Relaxed structures: R-3m SnSb2Te4(0001) on Fm-3m SrO(100)

5 cells of SnSb2Te4(0001) on 6 of SrO(100), with [10-10] along [011]; the film is strained by +0.8% and −3.0% in the plane and +1.5% along its normal. The learned potential PET-MAD placed the film on the substrate, for up to three pairs of terminations. DFT then relaxed up to 6 Å on each side of the interface, with the rest of the substrate held and the rest of the film rigid, and the same atoms of each slab alone.

The interface (42 O, 20 Sb, 10 Sn, 42 Sr and 40 Te atoms), relaxed in r2SCAN+rVV10:
154
Lattice="-7.2816 0 0 -3.6408 -10.9224 0 0 0 57.6" pbc="T T F"
Sr -7.282 -7.282 6.633
Sr -3.641 -7.282 6.633
Sr -7.282 -3.641 6.633
Sr -3.641 -3.641 6.633
Sr -3.641 0 6.633
Sr 0 0 6.633
O -9.103 -9.106 6.704
O -5.462 -9.106 6.704
O -5.462 -5.466 6.704
O -1.822 -5.466 6.704
O -5.462 -1.825 6.704
O -1.821 -1.825 6.704
O -7.283 -10.921 9.184
O -3.642 -10.921 9.184
Sr -9.102 -9.1 9.183
Sr -5.461 -9.1 9.183
O -7.283 -7.28 9.184
O -3.642 -7.28 9.184
Sr -5.461 -5.46 9.183
Sr -1.82 -5.46 9.183
O -7.283 -3.639 9.184
O -3.642 -3.639 9.184
Sr -5.461 -1.819 9.183
Sr -1.82 -1.819 9.183
O -9.102 -9.102 11.765
O -5.461 -9.102 11.765
Sr -7.282 -7.282 11.765
Sr -3.641 -7.282 11.765
O -5.461 -5.461 11.765
O -1.82 -5.461 11.765
Sr -7.282 -3.641 11.765
Sr -3.641 -3.641 11.765
O -5.461 -1.82 11.765
O -1.82 -1.82 11.765
Sr -3.641 0 11.765
Sr 0 0 11.765
Sr -9.102 -9.102 14.339
Sr -5.461 -9.102 14.339
O -7.282 -7.282 14.339
O -3.641 -7.282 14.339
Sr -5.461 -5.461 14.339
Sr -1.82 -5.461 14.339
O -7.282 -3.641 14.339
O -3.641 -3.641 14.339
Sr -5.461 -1.82 14.339
Sr -1.82 -1.82 14.339
O -3.641 0 14.339
O 0 0 14.339
O -9.102 -9.102 16.914
O -5.461 -9.102 16.914
Sr -7.282 -7.282 16.914
Sr -3.641 -7.282 16.914
O -5.461 -5.461 16.914
O -1.82 -5.461 16.914
Sr -7.282 -3.641 16.914
Sr -3.641 -3.641 16.914
O -5.461 -1.82 16.914
O -1.82 -1.82 16.914
Sr -3.641 0 16.914
Sr 0 0 16.914
Sr -9.09 -9.102 19.487
Sr -5.461 -9.102 19.486
O -7.277 -7.28 19.514
O -3.635 -7.282 19.502
Sr -9.094 -5.461 19.487
Sr -5.457 -5.461 19.487
O -7.276 -3.639 19.506
O -3.635 -3.642 19.51
Sr -5.451 -1.82 19.487
Sr -1.818 -1.82 19.486
O -7.275 0.001 19.5
O -3.636 0 19.516
Sr -10.912 -10.918 22.021
O -9.095 -9.102 21.969
O -5.457 -9.101 21.961
Sr -3.63 -7.29 22.026
O -9.096 -5.464 21.967
O -5.456 -5.459 21.966
Sr -3.627 -3.653 22.049
Sr -7.268 -3.628 22.039
O -5.454 -1.817 21.968
O -1.815 -1.821 21.963
Sr -7.267 -7.273 22.063
Sr -3.626 -0.003 22.068
Te -7.759 -8.955 25.383
Te -7.773 -4.596 25.428
Te -4.123 -2.385 25.404
Te -4.142 -6.757 25.458
Te -0.506 -0.219 25.471
Sb -5.35 -8.941 27.106
Sb -8.973 -6.791 27.115
Sb -5.336 -4.546 27.106
Sb -1.701 -2.424 27.108
Sb -5.332 -0.199 27.118
Te -10.091 -8.956 29.091
Te -6.45 -6.758 29.109
Te -2.81 -4.597 29.102
Te -6.45 -2.387 29.096
Te -2.81 -0.219 29.113
Sn -7.616 -8.955 31.015
Sn -3.975 -6.771 31.015
Sn -7.616 -4.586 31.015
Sn -3.975 -2.402 31.015
Sn -0.334 -0.217 31.015
Te -5.173 -8.955 32.922
Te -8.814 -6.77 32.922
Te -5.173 -4.586 32.922
Te -1.532 -2.401 32.922
Te -5.173 -0.217 32.922
Sb -10.018 -8.958 34.919
Sb -6.377 -6.773 34.919
Sb -2.737 -4.589 34.919
Sb -6.377 -2.404 34.919
Sb -2.737 -0.22 34.919
Te -7.569 -8.956 36.599
Te -3.928 -6.771 36.599
Te -7.569 -4.587 36.599
Te -3.928 -2.403 36.599
Te -0.287 -0.218 36.599
Te -5.234 -8.955 39.739
Te -8.875 -6.77 39.739
Te -5.234 -4.586 39.739
Te -1.593 -2.401 39.739
Te -5.234 -0.217 39.739
Sb -10.067 -8.952 41.42
Sb -6.426 -6.768 41.42
Sb -2.785 -4.583 41.42
Sb -6.426 -2.399 41.42
Sb -2.785 -0.214 41.42
Te -7.632 -8.955 43.42
Te -3.991 -6.77 43.42
Te -7.632 -4.586 43.42
Te -3.991 -2.401 43.42
Te -0.35 -0.217 43.42
Sn -5.189 -8.955 45.327
Sn -8.83 -6.771 45.327
Sn -5.189 -4.586 45.327
Sn -1.548 -2.402 45.327
Sn -5.189 -0.217 45.327
Te -9.997 -8.953 47.223
Te -6.356 -6.768 47.223
Te -2.715 -4.584 47.223
Te -6.356 -2.399 47.223
Te -2.715 -0.215 47.223
Sb -7.524 -8.952 49.223
Sb -3.884 -6.767 49.223
Sb -7.524 -4.583 49.223
Sb -3.884 -2.398 49.223
Sb -0.243 -0.214 49.223
Te -5.066 -8.952 50.907
Te -8.707 -6.767 50.907
Te -5.066 -4.583 50.907
Te -1.425 -2.398 50.907
Te -5.066 -0.214 50.907

The strained slab of R-3m SnSb2Te4(0001) alone (20 Sb, 10 Sn and 40 Te atoms), relaxed in r2SCAN+rVV10:
70
Lattice="-7.2816 0 0 -3.6408 -10.9224 0 0 0 40.32" pbc="T T F"
Te -7.732 -8.946 7.428
Te -4.091 -6.761 7.428
Te -7.732 -4.577 7.428
Te -4.091 -2.392 7.428
Te -0.451 -0.207 7.427
Sb -5.275 -8.944 9.099
Sb -8.915 -6.759 9.098
Sb -5.275 -4.574 9.098
Sb -1.633 -2.389 9.099
Sb -5.275 -0.205 9.098
Te -10.075 -8.946 11.098
Te -6.434 -6.762 11.099
Te -2.794 -4.577 11.098
Te -6.434 -2.393 11.098
Te -2.794 -0.208 11.098
Sn -7.599 -8.948 13.005
Sn -3.959 -6.764 13.005
Sn -7.599 -4.579 13.005
Sn -3.959 -2.395 13.005
Sn -0.318 -0.21 13.005
Te -5.157 -8.948 14.912
Te -8.797 -6.763 14.912
Te -5.157 -4.579 14.912
Te -1.516 -2.394 14.912
Te -5.157 -0.21 14.912
Sb -10.002 -8.951 16.909
Sb -6.361 -6.766 16.909
Sb -2.72 -4.582 16.909
Sb -6.361 -2.397 16.909
Sb -2.72 -0.213 16.909
Te -7.552 -8.949 18.589
Te -3.912 -6.765 18.589
Te -7.552 -4.58 18.589
Te -3.912 -2.396 18.589
Te -0.271 -0.211 18.589
Te -5.218 -8.948 21.729
Te -8.858 -6.763 21.729
Te -5.218 -4.579 21.729
Te -1.577 -2.394 21.729
Te -5.218 -0.21 21.729
Sb -10.05 -8.945 23.41
Sb -6.41 -6.761 23.41
Sb -2.769 -4.576 23.41
Sb -6.41 -2.392 23.41
Sb -2.769 -0.207 23.41
Te -7.616 -8.948 25.41
Te -3.975 -6.763 25.41
Te -7.616 -4.579 25.41
Te -3.975 -2.394 25.41
Te -0.334 -0.21 25.41
Sn -5.172 -8.948 27.317
Sn -8.813 -6.764 27.317
Sn -5.172 -4.579 27.317
Sn -1.532 -2.395 27.317
Sn -5.172 -0.21 27.317
Te -9.98 -8.946 29.213
Te -6.34 -6.761 29.213
Te -2.699 -4.577 29.213
Te -6.34 -2.392 29.213
Te -2.699 -0.208 29.213
Sb -7.508 -8.945 31.213
Sb -3.867 -6.76 31.213
Sb -7.508 -4.576 31.213
Sb -3.867 -2.391 31.213
Sb -0.226 -0.207 31.213
Te -5.05 -8.945 32.897
Te -8.69 -6.76 32.897
Te -5.05 -4.576 32.897
Te -1.409 -2.391 32.897
Te -5.05 -0.207 32.897
